Relaxed structures: Ccce AuSn4(010) on Fm-3m TiC(100)

2 cells of AuSn4(010) on 9 of TiC(100), with [10-1] along [011]; the film is strained by −0.4% and −0.7% in the plane and +1.0% along its normal. The learned potential PET-MAD placed the film on the substrate, for up to three pairs of terminations. DFT then relaxed up to 6 Å on each side of the interface, with the rest of the substrate held and the rest of the film rigid, and the same atoms of each slab alone.

The interface (8 Au, 54 C, 32 Sn and 54 Ti atoms), relaxed in r2SCAN+rVV10:
148
Lattice="9.1767 0 0 0 9.1767 0 0 0 38.4" pbc="T T F"
C -0.001 0 7.676
C 3.058 0 7.676
C 6.117 0 7.676
C -0.001 3.059 7.676
C 3.058 3.059 7.676
C 6.117 3.059 7.676
C -0.001 6.118 7.676
C 3.058 6.118 7.676
C 6.117 6.118 7.676
Ti 1.528 1.53 7.776
Ti 4.587 1.53 7.776
Ti 7.646 1.53 7.776
Ti 1.528 4.589 7.776
Ti 4.587 4.589 7.776
Ti 7.646 4.589 7.776
Ti 1.528 7.648 7.776
Ti 4.587 7.648 7.776
Ti 7.646 7.648 7.776
C 1.528 1.529 9.849
C 4.587 1.529 9.849
C 7.645 1.529 9.849
C 1.528 4.588 9.849
C 4.587 4.588 9.849
C 7.645 4.588 9.849
C 1.528 7.647 9.849
C 4.587 7.647 9.849
C 7.645 7.647 9.849
Ti 3.058 0.002 9.865
Ti 6.117 0.002 9.865
Ti 9.176 0.002 9.865
Ti 3.058 3.061 9.865
Ti 6.117 3.061 9.865
Ti 9.176 3.061 9.865
Ti 3.058 6.12 9.865
Ti 6.117 6.12 9.865
Ti 9.176 6.12 9.865
C 0 -0.001 12.002
C 3.058 -0.001 12.002
C 6.117 -0.001 12.002
Ti 1.528 1.532 12.01
Ti 4.587 1.532 12.01
Ti 7.646 1.532 12.01
C 0 3.058 12.002
C 3.058 3.058 12.002
C 6.117 3.058 12.002
Ti 1.528 4.591 12.01
Ti 4.587 4.591 12.01
Ti 7.646 4.591 12.01
C 0 6.117 12.002
C 3.058 6.117 12.002
C 6.117 6.117 12.002
Ti 1.528 7.65 12.01
Ti 4.587 7.65 12.01
Ti 7.646 7.65 12.01
Ti 0 -0.001 14.158
Ti 3.059 -0.001 14.156
Ti 6.119 0 14.155
C 1.529 1.53 14.175
C 4.589 1.53 14.171
C 7.647 1.53 14.176
Ti 0 3.058 14.155
Ti 3.059 3.058 14.156
Ti 6.118 3.059 14.16
C 1.528 4.588 14.176
C 4.59 4.588 14.176
C 7.647 4.588 14.177
Ti 0 6.117 14.158
Ti 3.059 6.117 14.157
Ti 6.119 6.118 14.155
C 1.529 7.646 14.168
C 4.59 7.647 14.176
C 7.647 7.646 14.176
C 3.061 0 16.336
C 9.175 0.001 16.346
Ti 1.53 1.526 16.293
Ti 4.59 1.531 16.293
Ti 7.648 1.528 16.298
C 3.058 3.058 16.348
C 6.121 3.06 16.349
Ti 1.532 4.584 16.295
Ti 4.59 4.586 16.298
Ti 7.645 4.585 16.299
C 3.065 6.113 16.346
C 9.175 6.114 16.344
Ti 1.531 7.647 16.295
Ti 4.591 7.646 16.292
Ti 7.649 7.648 16.296
C 6.121 9.173 16.348
C 0.001 3.055 16.358
C 6.119 6.116 16.36
Ti 6.11 0.004 18.397
Ti 3.061 3.046 18.401
Ti 6.113 3.047 18.413
Ti 0.004 3.052 18.406
Ti 0.007 6.113 18.389
Ti 3.062 6.119 18.398
Ti 6.12 6.123 18.412
C 1.533 7.643 18.431
Ti 0.005 9.174 18.403
Ti 3.067 9.176 18.384
C 1.534 1.521 18.53
C 4.59 1.527 18.457
C 7.645 1.526 18.529
C 1.527 4.582 18.516
C 4.587 4.585 18.521
C 7.653 4.586 18.524
C 7.654 7.644 18.526
C 4.592 7.654 18.531
Au 1.577 7.598 20.581
Au 4.537 1.565 20.692
Sn 4.566 4.538 20.815
Sn 7.632 4.595 20.846
Sn 1.535 4.656 20.839
Sn 7.811 7.674 20.832
Sn 1.637 1.339 20.852
Sn 7.478 1.518 20.863
Sn 4.51 7.834 20.865
Sn 1.729 7.292 23.197
Sn 4.385 2.245 23.39
Sn 8.652 2.521 24.156
Sn 6.347 4.585 24.168
Sn 6.495 0.234 24.252
Sn 2.005 4.366 24.321
Sn 4.439 7.061 24.337
Sn 1.951 0.746 24.437
Sn 8.308 6.996 24.397
Au 8.799 0.192 26.047
Au 4.211 4.78 26.047
Au 4.211 0.19 26.052
Au 8.799 4.779 26.052
Sn 1.912 0.966 27.622
Sn 4.983 2.487 27.58
Sn 8.029 2.49 27.578
Sn 1.919 4.003 27.619
Sn 6.501 5.554 27.622
Sn 0.395 7.075 27.58
Sn 3.44 7.079 27.578
Sn 6.507 8.592 27.619
Sn 6.484 0.458 30.425
Sn 6.525 4.481 30.418
Sn 1.895 5.047 30.425
Sn 1.937 9.069 30.418
Sn 4.506 2.494 30.478
Sn 8.501 2.451 30.468
Sn 3.913 7.04 30.468
Sn 9.095 7.082 30.478
Au 1.915 2.47 30.905
Au 6.503 7.058 30.905

The strained slab of Ccce AuSn4(010) alone (8 Au and 32 Sn atoms), relaxed in r2SCAN+rVV10:
40
Lattice="9.1767 0 0 0 9.1767 0 0 0 23.04" pbc="T T F"
Au 6.532 2.456 6.655
Au 1.943 7.044 6.655
Sn 3.935 2.45 7.059
Sn 9.129 2.461 7.054
Sn 4.541 7.05 7.054
Sn 8.523 7.038 7.059
Sn 1.938 0.445 7.176
Sn 1.949 4.466 7.172
Sn 6.527 5.033 7.176
Sn 6.537 9.055 7.172
Sn 6.534 0.948 10.005
Sn 0.44 2.463 9.992
Sn 3.454 2.461 9.996
Sn 6.536 3.973 10.008
Sn 1.946 5.536 10.005
Sn 8.042 7.049 9.996
Sn 5.029 7.051 9.992
Sn 1.947 8.561 10.008
Au 4.241 0.167 11.528
Au 8.83 0.169 11.523
Au 4.242 4.758 11.523
Au 8.83 4.756 11.528
Sn 1.943 0.943 13.097
Sn 5.014 2.464 13.056
Sn 8.059 2.467 13.054
Sn 1.95 3.98 13.095
Sn 6.531 5.531 13.097
Sn 0.426 7.052 13.056
Sn 3.471 7.056 13.054
Sn 6.538 8.569 13.095
Sn 6.514 0.435 15.901
Sn 8.532 2.429 15.944
Sn 6.556 4.458 15.894
Sn 1.926 5.024 15.901
Sn 3.944 7.017 15.944
Sn 1.968 9.047 15.894
Sn 4.537 2.471 15.954
Sn 9.126 7.059 15.954
Au 1.945 2.447 16.381
Au 6.534 7.035 16.381
